Relaxed crystal structures

Rb2Zn(CO3)2 (R-3m), relaxed in r2SCAN:
{"group": "R-3m", "cell": {"a": 5.227, "c": 18.301}, "sites": [["Rb", "6c", 0, 0, 0.2091], ["Zn", "3a", 0, 0, 0], ["C", "6c", 0, 0, 0.3986], ["O", "18h", 0.1426, 0.8574, 0.5992]]}

BaZn(CO3)2 (R-3c), relaxed in r2SCAN:
{"group": "R-3c", "cell": {"a": 5.007, "c": 34.272}, "sites": [["Ba", "6a", 0, 0, 0.25], ["Zn", "6b", 0, 0, 0], ["C", "12c", 0, 0, 0.1314], ["O", "36f", 0.2042, -0.0842, 0.1301]]}

SrZn(CO3)2 (I-42d), relaxed in r2SCAN:
{"group": "I-42d", "cell": {"a": 8.425, "c": 6.965}, "sites": [["Zn", "4a", 0, 0, 0], ["Sr", "4b", 0, 0, 0.5], ["C", "8d", 0.1955, 0.25, 0.125], ["O", "8d", 0.3443, 0.25, 0.125], ["O", "16e", 0.1165, 0.1264, 0.1843]]}
